Relaxed surfaces of Ni2N (P4/mmm)

Miller indices refer to the conventional cell with roughly a = 2.8 Å, c = 3.6 Å. A slab's termination, or an adsorbate's site, needn't be the most stable one. Unless it was free, the lattice is the bulk crystal's, which may come from another functional.

A (212) slab (20 N and 40 Ni atoms), relaxed in r2SCAN:
60
Lattice="6.6357 0 0 2.669 8.2329 0 0 0 24.2302" pbc="T T F"
N 7.295 8.096 7.199
Ni 9.057 8.17 7.41
Ni 4.553 1.647 7.659
Ni 2.872 0.02 7.847
Ni 3.147 5.712 7.754
Ni 7.406 6.493 8
N 5.685 2.93 8.087
N 1.664 4.821 8.073
N 3.923 7.334 8.082
Ni 2.375 3.126 8.169
Ni 6.683 4.289 8.632
N 3.124 1.624 8.854
Ni 6.635 1.834 9.113
Ni 5.033 6.264 9.095
Ni 4.496 3.531 9.418
Ni 2.766 7.428 9.663
Ni 2.236 4.831 9.94
Ni 4.22 0.702 10.055
N 5.64 4.933 10.137
N 0.943 0.775 10.257
Ni 2.183 2.181 10.545
Ni 6.934 6.319 10.626
N 3.298 3.77 11.015
N 8.016 7.815 10.993
Ni 6.605 3.761 11.127
Ni 4.709 7.897 11.159
Ni 4.479 5.238 11.629
Ni 6.444 1.105 11.655
N 0.97 2.643 12.099
Ni 4.282 2.649 12.075
N 5.666 6.731 12.131
Ni 2.353 6.726 12.155
Ni 4.159 0.037 12.575
Ni 2.157 4.137 12.601
Ni 1.927 1.478 13.071
Ni 6.666 5.614 13.103
N 5.255 1.559 13.237
N 3.337 5.605 13.215
Ni 6.337 3.056 13.604
Ni 4.452 7.193 13.686
N 3.023 0.367 13.973
N 7.631 4.441 14.093
Ni 6.382 0.439 14.175
Ni 4.4 4.543 14.29
Ni 3.87 1.947 14.567
Ni 2.14 5.844 14.813
Ni 1.603 3.111 15.135
Ni 6.637 7.541 15.117
N 3.512 7.75 15.376
Ni 6.588 5.085 15.599
N 2.713 2.04 16.148
Ni 4.26 6.249 16.061
N 7.586 6.445 16.143
Ni 5.866 2.882 16.23
N 4.972 4.553 16.157
Ni 1.095 1.121 16.383
Ni 3.489 3.663 16.476
Ni 8.718 7.727 16.571
Ni 4.214 1.204 16.82
N 5.977 1.279 17.031

A (210) slab (20 N and 40 Ni atoms), relaxed in r2SCAN:
60
Lattice="3.6278 0 0 0 12.4241 0 0 0 26.4041" pbc="T T F"
N 1.814 1.867 7.048
Ni 1.814 0.144 7.365
Ni 0 1.833 7.384
Ni 0 7.691 7.75
N 1.814 7.7 7.651
Ni 1.814 3.286 8.168
Ni 1.814 9.415 8.31
Ni 0 11.233 8.697
N 1.814 11.298 8.701
Ni 0 4.974 8.838
N 1.814 5.019 8.856
Ni 1.814 6.849 9.35
Ni 1.814 0.572 9.644
Ni 0 2.48 9.969
N 1.814 2.467 10.03
Ni 0 8.735 10.115
N 1.814 8.759 10.124
Ni 1.814 4.343 10.679
Ni 1.814 10.602 10.715
Ni 0 6.253 11.234
N 1.814 6.232 11.282
N 1.814 12.412 11.43
Ni 0 12.408 11.477
Ni 1.814 1.885 11.923
Ni 1.814 8.083 11.962
Ni 0 3.705 12.596
N 1.814 3.721 12.558
N 1.814 9.949 12.574
Ni 0 9.951 12.57
Ni 1.814 5.605 13.11
Ni 1.814 11.788 13.294
N 1.814 1.248 13.846
Ni 0 1.264 13.808
Ni 0 7.443 13.834
N 1.814 7.445 13.83
Ni 1.814 9.311 14.442
Ni 1.814 3.084 14.482
Ni 0 4.986 14.927
N 1.814 4.981 14.974
N 1.814 11.162 15.122
Ni 0 11.141 15.171
Ni 1.814 0.626 15.725
Ni 1.814 6.792 15.689
N 1.814 8.635 16.28
Ni 0 8.659 16.289
Ni 0 2.489 16.435
N 1.814 2.503 16.374
Ni 1.814 4.397 16.76
Ni 1.814 10.545 17.054
N 1.814 12.375 17.548
Ni 0 12.42 17.566
N 1.814 6.096 17.703
Ni 0 6.161 17.707
Ni 1.814 7.979 18.094
Ni 1.814 1.683 18.236
Ni 0 9.703 18.654
N 1.814 9.694 18.753
Ni 0 3.136 19.02
Ni 1.814 4.826 19.039
N 1.814 3.103 19.356
